Relaxed structures from a DFT study of gaseous Co(O2CH); name: (formato)cobalt

They can include metastable forms and fragments. An ion may have rearranged or come apart. Learned potentials proposed many of the starting structures.

The neutral form of Co(O2CH) (1 C, 1 Co, 1 H and 2 O atoms, triplet), relaxed in ωB97X-D3(BJ):
5
pbc="F F F"
Co -1.823 0.235 -0.278
O -0.023 1.091 0.16
C 0.485 -0.066 0.073
O -0.204 -1.08 -0.2
H 1.566 -0.18 0.245

The cation of Co(O2CH) (1 C, 1 Co, 1 H and 2 O atoms, charge +1, quartet), relaxed in ωB97X-D3(BJ):
5
pbc="F F F"
Co 1.099 0.279 -1.364
O 0.018 1.093 0.022
C -0.314 -0.08 0.39
O 0.188 -1.04 -0.278
H -0.991 -0.252 1.23

The anion of Co(O2CH) (1 C, 1 Co, 1 H and 2 O atoms, charge -1, quartet), relaxed in ωB97X-D3(BJ):
5
pbc="F F F"
Co -2.269 -0.242 -0.436
O 0.478 1.303 0.25
C 0.569 0.087 0.113
O -0.351 -0.761 -0.153
H 1.574 -0.387 0.227
